Relaxed structures from a DFT study of the etch step (*O)Si(OH)3 + H2O(g) → *OH + Si(OH)4(g) (H2O breaking the last Si-O back bond, with a neighbouring group of the surface as the proton's relay; once the site has reacted with 1 H2O) on amorphous SiO2 with 4.1 OH per nm²

They can include metastable forms and reference structures, such as a clean host or a free molecule. Learned potentials proposed many of the starting structures, and made any amorphous part.

A slab (H12O58Si28), relaxed in r2SCAN+rVV10 with the first 34 atoms held:
98
Lattice="12.0481 0 0 -0.1842 12.0409 0 0 0 25" pbc="T T F"
H 6.495 8.504 6
H 1.397 2.37 6.221
H 5.891 4.253 6.189
H 11.44 11.547 6.235
O 0.269 11.591 6.618
O 0.771 2.226 6.933
O 8.161 3.645 7.092
H 10.633 4.226 7.212
Si 6.606 3.958 7.436
Si 6.571 8.685 7.449
Si 0.771 0.764 7.654
O 7.192 10.182 7.744
H 2.94 4.14 7.884
Si 9.444 3.98 8.027
O 5.941 2.668 8.148
O 7.549 7.546 8.092
O 5.076 8.57 8.086
O 2.237 0.405 8.21
O 6.488 5.182 8.481
O 9.145 0.083 8.704
O 11.695 0.874 8.784
O 9.067 5.368 8.81
O 3.884 10.753 8.875
O 9.703 2.679 8.951
Si 7.654 6.183 8.968
Si 7.948 10.878 9.001
Si 3.326 0.06 9.347
Si 10.2 1.178 9.301
Si 4.285 9.267 9.312
O 8.806 9.659 9.647
O 2.968 8.441 9.835
O 6.863 11.426 10.101
O 5.329 9.28 10.562
O 2.308 11.819 10.685
Si 3.02 4.303 9.332
O 3.036 5.897 9.469
O 4.473 1.161 9.658
Si 5.361 2.512 9.661
O 4.387 3.744 9.991
O 1.809 3.609 10.156
O 7.29 6.448 10.509
Si 2.849 7.025 10.581
O 6.542 2.614 10.784
O 10.34 1.114 10.903
Si 9.174 9.467 11.223
O 1.399 6.788 11.266
O 11.723 3.298 11.526
O 10.651 10.002 11.514
O 4.123 7.048 11.598
Si 1.293 3.329 11.67
O 8.987 7.95 11.72
Si 7.095 11.502 11.709
O 9.042 3.214 11.785
Si 10.463 2.378 11.913
Si 4.977 8.402 11.93
O 7.995 0.864 12.028
Si 7.612 2.425 11.982
Si 7.652 7.057 11.952
Si 1.985 0.29 12.13
O 8.131 10.336 12.109
O 1.937 1.926 12.206
O 0.296 11.816 12.33
O 6.409 7.929 12.532
O 1.666 4.59 12.646
H 8.485 5.128 12.722
Si 1.139 6.138 12.739
O 5.853 11.407 12.735
Si 11.41 10.602 12.809
O 4.031 9.283 12.893
O 7.971 5.887 13.035
O 11.663 6.188 13.3
O 2.716 11.61 13.257
O 10.732 1.857 13.402
O 0.245 9.371 13.36
O 7.126 2.797 13.478
O 1.93 7.189 13.707
O 10.347 11.256 13.869
Si 3.368 10.3 13.972
H 7.872 10.229 14.328
H 8.99 6.701 14.361
Si 1.15 8.471 14.37
Si 5.937 11.376 14.397
Si 10.321 0.729 14.48
O 8.777 1.038 14.843
Si 7.422 1.927 14.848
Si 11.16 6.603 14.822
O 9.673 7.221 14.814
O 2.293 9.49 14.888
O 7.12 10.406 14.9
O 4.533 10.811 14.948
O 6.23 0.844 14.961
O 0.1 7.791 15.401
O 11.312 5.232 15.67
O 11.293 0.935 15.752
O 7.488 2.947 16.093
H 6.9 3.705 16.08
H 11.323 0.26 16.431
H 10.918 5.169 16.541

A slab (H12O58Si28), relaxed in r2SCAN+rVV10 with the first 34 atoms held:
98
Lattice="12.0481 0 0 -0.1842 12.0409 0 0 0 25" pbc="T T F"
H 6.495 8.504 6
H 1.397 2.37 6.221
H 5.891 4.253 6.189
H 11.44 11.547 6.235
O 0.269 11.591 6.618
O 0.771 2.226 6.933
O 8.161 3.645 7.092
H 10.633 4.226 7.212
Si 6.606 3.958 7.436
Si 6.571 8.685 7.449
Si 0.771 0.764 7.654
O 7.192 10.182 7.744
H 2.94 4.14 7.884
Si 9.444 3.98 8.027
O 5.941 2.668 8.148
O 7.549 7.546 8.092
O 5.076 8.57 8.086
O 2.237 0.405 8.21
O 6.488 5.182 8.481
O 9.145 0.083 8.704
O 11.695 0.874 8.784
O 9.067 5.368 8.81
O 3.884 10.753 8.875
O 9.703 2.679 8.951
Si 7.654 6.183 8.968
Si 7.948 10.878 9.001
Si 3.326 0.06 9.347
Si 10.2 1.178 9.301
Si 4.285 9.267 9.312
O 8.806 9.659 9.647
O 2.968 8.441 9.835
O 6.863 11.426 10.101
O 5.329 9.28 10.562
O 2.308 11.819 10.685
Si 3.03 4.303 9.325
O 3.039 5.897 9.46
O 4.471 1.164 9.659
Si 5.361 2.513 9.659
O 4.397 3.752 9.99
O 1.825 3.586 10.134
O 7.298 6.461 10.515
Si 2.843 7.022 10.572
O 6.547 2.621 10.773
O 10.35 1.099 10.903
O 1.388 6.774 11.245
Si 9.161 9.479 11.232
O 11.752 3.292 11.506
O 10.632 10.025 11.533
O 4.111 7.046 11.597
O 9.065 3.2 11.707
Si 1.32 3.319 11.652
Si 7.077 11.515 11.708
O 8.983 7.968 11.765
Si 10.477 2.39 11.883
Si 4.962 8.405 11.929
Si 7.64 2.452 11.952
Si 7.651 7.067 11.965
Si 1.984 0.285 12.131
O 7.963 0.879 12.056
O 8.114 10.351 12.112
O 1.954 1.92 12.206
O 0.289 11.826 12.336
O 6.39 7.932 12.526
O 1.722 4.581 12.616
Si 1.159 6.117 12.721
O 5.817 11.409 12.711
Si 11.387 10.631 12.828
O 4.019 9.279 12.898
O 8.059 5.935 13.053
H 7.485 5.184 13.244
O 11.698 6.09 13.321
O 2.7 11.598 13.259
O 10.73 1.906 13.393
O 7.171 2.91 13.443
O 0.189 9.392 13.409
O 1.914 7.209 13.672
O 10.325 11.311 13.879
Si 3.35 10.29 13.98
H 7.858 10.335 14.305
H 9.223 6.274 14.382
Si 1.114 8.46 14.373
Si 5.901 11.427 14.372
Si 10.282 0.789 14.467
O 8.739 1.12 14.808
Si 7.37 1.999 14.815
O 6.176 0.92 14.874
Si 11.394 6.327 14.94
O 2.27 9.476 14.886
O 7.117 10.507 14.894
O 4.518 10.83 14.942
O 9.802 6.338 15.161
O 0.078 7.736 15.388
O 11.233 1.041 15.751
H 11.808 4.292 15.809
O 0.084 5.195 15.833
O 7.26 2.968 16.092
H 7.805 3.753 16.167
H 11.223 0.421 16.482

A slab (H12O58Si28), relaxed in r2SCAN+rVV10 with the first 34 atoms held:
98
Lattice="12.0481 0 0 -0.1842 12.0409 0 0 0 25" pbc="T T F"
H 6.495 8.504 6
H 1.397 2.37 6.221
H 5.891 4.253 6.189
H 11.44 11.547 6.235
O 0.269 11.591 6.618
O 0.771 2.226 6.933
O 8.161 3.645 7.092
H 10.633 4.226 7.212
Si 6.606 3.958 7.436
Si 6.571 8.685 7.449
Si 0.771 0.764 7.654
O 7.192 10.182 7.744
H 2.94 4.14 7.884
Si 9.444 3.98 8.027
O 5.941 2.668 8.148
O 7.549 7.546 8.092
O 5.076 8.57 8.086
O 2.237 0.405 8.21
O 6.488 5.182 8.481
O 9.145 0.083 8.704
O 11.695 0.874 8.784
O 9.067 5.368 8.81
O 3.884 10.753 8.875
O 9.703 2.679 8.951
Si 7.654 6.183 8.968
Si 7.948 10.878 9.001
Si 3.326 0.06 9.347
Si 10.2 1.178 9.301
Si 4.285 9.267 9.312
O 8.806 9.659 9.647
O 2.968 8.441 9.835
O 6.863 11.426 10.101
O 5.329 9.28 10.562
O 2.308 11.819 10.685
Si 3.017 4.304 9.33
O 3.03 5.898 9.47
O 4.473 1.162 9.658
Si 5.358 2.514 9.66
O 4.385 3.746 9.989
O 1.807 3.602 10.148
O 7.302 6.456 10.509
Si 2.844 7.026 10.583
O 6.541 2.622 10.779
O 10.345 1.12 10.903
Si 9.174 9.479 11.226
O 1.393 6.784 11.267
O 11.729 3.304 11.532
O 10.648 10.021 11.516
O 4.12 7.049 11.598
Si 1.302 3.328 11.666
O 8.993 7.964 11.737
Si 7.092 11.511 11.709
O 9.042 3.225 11.775
Si 10.463 2.389 11.907
Si 4.98 8.399 11.932
O 7.998 0.873 12.015
Si 7.612 2.433 11.974
Si 7.664 7.059 11.955
Si 1.989 0.291 12.131
O 8.128 10.347 12.111
O 1.943 1.926 12.205
O 0.298 11.824 12.336
O 6.412 7.92 12.532
O 1.689 4.586 12.639
H 8.485 5.107 12.658
Si 1.145 6.129 12.743
O 5.851 11.427 12.738
Si 11.412 10.61 12.813
O 4.042 9.283 12.897
O 8.01 5.874 13.013
O 11.677 6.143 13.33
O 2.72 11.608 13.253
O 10.718 1.877 13.404
O 0.233 9.373 13.365
O 7.127 2.806 13.469
O 1.929 7.195 13.7
O 10.352 11.269 13.877
Si 3.368 10.298 13.973
H 9.09 6.461 14.345
Si 1.141 8.469 14.371
H 7.898 10.313 14.369
Si 5.926 11.394 14.401
Si 10.306 0.74 14.475
O 8.755 1.023 14.82
Si 7.413 1.936 14.84
Si 11.275 6.479 14.915
O 2.287 9.491 14.881
O 7.107 10.422 14.905
O 6.211 0.866 14.961
O 9.707 6.808 15.01
O 4.528 10.818 14.95
O 0.102 7.784 15.403
O 11.264 0.994 15.75
H 11.241 4.47 15.942
O 11.768 5.267 15.867
O 7.527 2.954 16.081
H 6.988 3.747 16.085
H 11.224 0.401 16.502

A slab (H12O58Si28), relaxed in r2SCAN+rVV10 with the first 34 atoms held:
98
Lattice="12.0481 0 0 -0.1842 12.0409 0 0 0 25" pbc="T T F"
H 6.495 8.504 6
H 1.397 2.37 6.221
H 5.891 4.253 6.189
H 11.44 11.547 6.235
O 0.269 11.591 6.618
O 0.771 2.226 6.933
O 8.161 3.645 7.092
H 10.633 4.226 7.212
Si 6.606 3.958 7.436
Si 6.571 8.685 7.449
Si 0.771 0.764 7.654
O 7.192 10.182 7.744
H 2.94 4.14 7.884
Si 9.444 3.98 8.027
O 5.941 2.668 8.148
O 7.549 7.546 8.092
O 5.076 8.57 8.086
O 2.237 0.405 8.21
O 6.488 5.182 8.481
O 9.145 0.083 8.704
O 11.695 0.874 8.784
O 9.067 5.368 8.81
O 3.884 10.753 8.875
O 9.703 2.679 8.951
Si 7.654 6.183 8.968
Si 7.948 10.878 9.001
Si 3.326 0.06 9.347
Si 10.2 1.178 9.301
Si 4.285 9.267 9.312
O 8.806 9.659 9.647
O 2.968 8.441 9.835
O 6.863 11.426 10.101
O 5.329 9.28 10.562
O 2.308 11.819 10.685
Si 3.019 4.303 9.332
O 3.034 5.897 9.469
O 4.473 1.161 9.658
Si 5.361 2.512 9.661
O 4.386 3.744 9.99
O 1.808 3.607 10.155
O 7.29 6.448 10.509
Si 2.848 7.025 10.581
O 6.542 2.615 10.785
O 10.34 1.114 10.903
Si 9.174 9.467 11.223
O 1.398 6.789 11.266
O 11.723 3.297 11.527
O 10.651 10.001 11.514
O 4.122 7.048 11.598
Si 1.293 3.328 11.669
O 8.986 7.95 11.721
Si 7.095 11.502 11.709
O 9.042 3.214 11.785
Si 10.462 2.378 11.913
Si 4.977 8.402 11.931
O 7.994 0.864 12.027
Si 7.612 2.426 11.983
Si 7.652 7.056 11.952
Si 1.985 0.289 12.13
O 8.13 10.336 12.11
O 1.937 1.925 12.207
O 0.296 11.815 12.328
O 6.408 7.928 12.533
O 1.667 4.59 12.645
H 8.486 5.127 12.719
Si 1.14 6.137 12.738
O 5.852 11.407 12.735
Si 11.41 10.601 12.808
O 4.032 9.282 12.894
O 7.971 5.885 13.033
O 11.663 6.188 13.299
O 2.714 11.608 13.257
O 10.731 1.855 13.402
O 0.246 9.369 13.359
O 7.126 2.797 13.479
O 1.931 7.187 13.707
O 10.349 11.254 13.87
Si 3.367 10.299 13.972
H 7.866 10.225 14.323
H 8.99 6.691 14.362
Si 1.149 8.469 14.37
Si 5.935 11.377 14.397
Si 10.319 0.727 14.479
O 8.774 1.033 14.837
Si 7.422 1.925 14.847
Si 11.162 6.597 14.823
O 9.672 7.208 14.82
O 2.292 9.488 14.888
O 7.118 10.408 14.9
O 4.531 10.812 14.948
O 6.226 0.845 14.961
O 0.099 7.788 15.4
O 11.323 5.225 15.668
O 11.287 0.936 15.754
O 7.496 2.943 16.094
H 6.906 3.698 16.095
H 11.318 0.26 16.432
H 10.901 5.144 16.524

A slab (H12O58Si28), relaxed in r2SCAN+rVV10 with the first 34 atoms held:
98
Lattice="12.0481 0 0 -0.1842 12.0409 0 0 0 25" pbc="T T F"
H 6.495 8.504 6
H 1.397 2.37 6.221
H 5.891 4.253 6.189
H 11.44 11.547 6.235
O 0.269 11.591 6.618
O 0.771 2.226 6.933
O 8.161 3.645 7.092
H 10.633 4.226 7.212
Si 6.606 3.958 7.436
Si 6.571 8.685 7.449
Si 0.771 0.764 7.654
O 7.192 10.182 7.744
H 2.94 4.14 7.884
Si 9.444 3.98 8.027
O 5.941 2.668 8.148
O 7.549 7.546 8.092
O 5.076 8.57 8.086
O 2.237 0.405 8.21
O 6.488 5.182 8.481
O 9.145 0.083 8.704
O 11.695 0.874 8.784
O 9.067 5.368 8.81
O 3.884 10.753 8.875
O 9.703 2.679 8.951
Si 7.654 6.183 8.968
Si 7.948 10.878 9.001
Si 3.326 0.06 9.347
Si 10.2 1.178 9.301
Si 4.285 9.267 9.312
O 8.806 9.659 9.647
O 2.968 8.441 9.835
O 6.863 11.426 10.101
O 5.329 9.28 10.562
O 2.308 11.819 10.685
Si 3.03 4.303 9.325
O 3.04 5.897 9.46
O 4.471 1.164 9.659
Si 5.361 2.513 9.659
O 4.397 3.752 9.99
O 1.825 3.586 10.134
O 7.298 6.461 10.515
Si 2.843 7.022 10.572
O 6.547 2.621 10.773
O 10.35 1.099 10.903
O 1.388 6.774 11.245
Si 9.161 9.479 11.232
O 11.752 3.292 11.506
O 10.632 10.026 11.534
O 4.111 7.046 11.597
O 9.064 3.2 11.706
Si 1.32 3.319 11.652
Si 7.077 11.515 11.708
O 8.983 7.968 11.765
Si 10.477 2.39 11.883
Si 4.962 8.405 11.929
Si 7.64 2.452 11.951
Si 7.651 7.067 11.965
Si 1.983 0.285 12.131
O 7.963 0.879 12.055
O 8.114 10.351 12.113
O 1.954 1.92 12.206
O 0.289 11.826 12.336
O 6.391 7.932 12.526
O 1.722 4.581 12.616
Si 1.159 6.117 12.72
O 5.817 11.409 12.711
Si 11.387 10.631 12.829
O 4.019 9.279 12.898
O 8.059 5.935 13.053
H 7.487 5.183 13.243
O 11.698 6.09 13.321
O 2.7 11.598 13.259
O 10.73 1.906 13.393
O 7.171 2.91 13.443
O 0.189 9.392 13.41
O 1.914 7.209 13.672
O 10.325 11.312 13.88
Si 3.35 10.29 13.98
H 7.859 10.336 14.306
H 9.223 6.274 14.382
Si 1.114 8.46 14.372
Si 5.901 11.427 14.372
Si 10.282 0.789 14.467
O 8.739 1.119 14.807
Si 7.37 1.999 14.814
O 6.176 0.921 14.875
Si 11.394 6.327 14.94
O 2.27 9.476 14.886
O 7.117 10.507 14.894
O 4.518 10.83 14.942
O 9.803 6.339 15.161
O 0.078 7.735 15.388
O 11.232 1.043 15.752
H 11.81 4.291 15.807
O 0.084 5.194 15.832
O 7.261 2.968 16.092
H 7.806 3.753 16.168
H 11.223 0.423 16.482

A slab (H12O58Si28), relaxed in r2SCAN+rVV10 with the first 34 atoms held:
98
Lattice="12.0481 0 0 -0.1842 12.0409 0 0 0 25" pbc="T T F"
H 6.495 8.504 6
H 1.397 2.37 6.221
H 5.891 4.253 6.189
H 11.44 11.547 6.236
O 0.269 11.59 6.618
O 0.771 2.226 6.933
O 8.161 3.645 7.092
H 10.634 4.226 7.212
Si 6.606 3.958 7.436
Si 6.571 8.685 7.449
Si 0.771 0.764 7.654
O 7.192 10.182 7.744
H 2.94 4.14 7.884
Si 9.444 3.98 8.027
O 5.941 2.668 8.148
O 7.549 7.546 8.092
O 5.076 8.57 8.086
O 2.237 0.405 8.21
O 6.488 5.182 8.481
O 9.145 0.083 8.704
O 11.695 0.874 8.784
O 9.067 5.368 8.81
O 3.884 10.753 8.875
O 9.703 2.679 8.951
Si 7.654 6.183 8.968
Si 7.948 10.878 9
Si 3.326 0.06 9.346
Si 10.2 1.178 9.301
Si 4.285 9.267 9.312
O 8.806 9.659 9.647
O 2.968 8.441 9.835
O 6.863 11.426 10.101
O 5.329 9.28 10.562
O 2.308 11.819 10.685
Si 3.021 4.305 9.332
O 3.037 5.899 9.468
O 4.473 1.162 9.658
Si 5.362 2.512 9.662
O 4.386 3.744 9.99
O 1.809 3.614 10.159
O 7.286 6.444 10.509
Si 2.849 7.026 10.581
O 6.541 2.618 10.787
O 10.344 1.113 10.902
Si 9.175 9.465 11.223
O 1.398 6.781 11.267
O 11.723 3.3 11.527
O 10.654 9.993 11.519
O 4.121 7.049 11.599
Si 1.292 3.328 11.67
O 8.984 7.946 11.709
Si 7.098 11.502 11.709
O 9.044 3.215 11.781
Si 10.462 2.379 11.91
Si 4.977 8.403 11.931
O 7.996 0.867 12.022
Si 7.613 2.428 11.983
Si 7.649 7.056 11.95
Si 1.986 0.287 12.131
O 8.136 10.339 12.109
O 1.933 1.924 12.208
O 0.299 11.807 12.33
O 6.408 7.932 12.531
O 1.661 4.585 12.658
H 8.497 5.145 12.746
Si 1.14 6.139 12.742
O 5.859 11.407 12.74
Si 11.413 10.594 12.814
O 4.03 9.285 12.891
O 7.959 5.893 13.041
O 11.672 6.173 13.325
O 2.718 11.612 13.259
O 10.733 1.861 13.402
O 0.247 9.361 13.367
O 7.136 2.799 13.482
O 1.94 7.187 13.704
O 10.357 11.257 13.873
Si 3.372 10.302 13.973
H 8.97 6.82 14.359
Si 1.16 8.467 14.374
H 7.895 10.248 14.371
Si 5.941 11.374 14.402
Si 10.316 0.728 14.476
O 9.685 7.362 14.725
O 8.768 1.01 14.827
Si 11.121 6.648 14.823
Si 7.423 1.923 14.85
O 2.299 9.489 14.889
O 7.112 10.393 14.909
O 4.535 10.811 14.949
O 6.23 0.843 14.964
O 0.123 7.774 15.409
O 11.289 0.968 15.744
H 11.682 4.681 15.794
O 10.998 5.351 15.78
H 7.139 3.813 16.012
O 7.495 2.929 16.102
H 11.201 0.41 16.518

A slab (H12O58Si28), relaxed in r2SCAN+rVV10 with the first 34 atoms held:
98
Lattice="12.0481 0 0 -0.1842 12.0409 0 0 0 25" pbc="T T F"
H 6.495 8.504 6
H 1.397 2.37 6.221
H 5.891 4.253 6.189
H 11.44 11.547 6.235
O 0.269 11.591 6.618
O 0.771 2.226 6.933
O 8.161 3.645 7.092
H 10.633 4.226 7.212
Si 6.606 3.958 7.436
Si 6.571 8.685 7.449
Si 0.771 0.764 7.654
O 7.192 10.182 7.744
H 2.94 4.14 7.884
Si 9.444 3.98 8.027
O 5.941 2.668 8.148
O 7.549 7.546 8.092
O 5.076 8.57 8.086
O 2.237 0.405 8.21
O 6.488 5.182 8.481
O 9.145 0.083 8.704
O 11.695 0.874 8.784
O 9.067 5.368 8.81
O 3.884 10.753 8.875
O 9.703 2.679 8.951
Si 7.654 6.183 8.968
Si 7.948 10.878 9.001
Si 3.326 0.06 9.347
Si 10.2 1.178 9.301
Si 4.285 9.267 9.312
O 8.806 9.659 9.647
O 2.968 8.441 9.835
O 6.863 11.426 10.101
O 5.329 9.28 10.562
O 2.308 11.819 10.685
Si 3.019 4.296 9.331
O 3.007 5.891 9.477
O 4.47 1.165 9.661
Si 5.365 2.514 9.664
O 4.388 3.749 9.989
O 1.814 3.587 10.155
O 7.284 6.478 10.503
Si 2.846 7.027 10.581
O 6.543 2.62 10.785
O 10.36 1.09 10.9
Si 9.172 9.465 11.224
O 1.396 6.796 11.286
O 11.738 3.279 11.545
O 10.655 9.999 11.513
O 4.119 7.044 11.597
Si 1.303 3.308 11.667
Si 7.097 11.513 11.706
O 9.062 3.183 11.757
O 8.992 7.958 11.751
Si 10.464 2.36 11.909
Si 4.982 8.398 11.924
O 7.983 0.874 12.035
Si 7.625 2.45 11.979
Si 7.66 7.042 11.965
Si 2.001 0.28 12.137
O 8.14 10.352 12.11
O 1.95 1.915 12.223
O 0.321 11.789 12.352
O 6.411 7.948 12.522
O 1.695 4.574 12.643
Si 1.165 6.117 12.744
O 5.851 11.397 12.732
Si 11.412 10.589 12.81
O 4.021 9.27 12.886
O 7.95 5.833 12.976
O 2.744 11.613 13.262
O 10.735 1.829 13.4
O 11.703 6.114 13.371
O 0.22 9.334 13.373
O 7.12 2.795 13.477
H 8.603 6.01 13.672
O 1.937 7.169 13.729
O 10.358 11.241 13.877
Si 3.385 10.295 13.967
H 7.844 10.213 14.213
Si 1.16 8.47 14.369
Si 5.95 11.366 14.389
Si 10.313 0.705 14.483
Si 7.416 1.927 14.836
O 8.782 1.053 14.859
Si 11.322 6.467 14.926
O 9.719 6.752 14.899
O 2.297 9.491 14.88
O 7.159 10.405 14.863
O 6.24 0.826 14.968
O 4.555 10.783 14.951
O 0.136 7.771 15.432
H 9.296 7.002 15.724
O 11.267 0.769 15.787
H 7.035 3.808 15.93
O 11.588 5.224 15.934
O 7.452 2.958 16.081
H 11.196 1.547 16.345
H 0.403 5.167 16.348
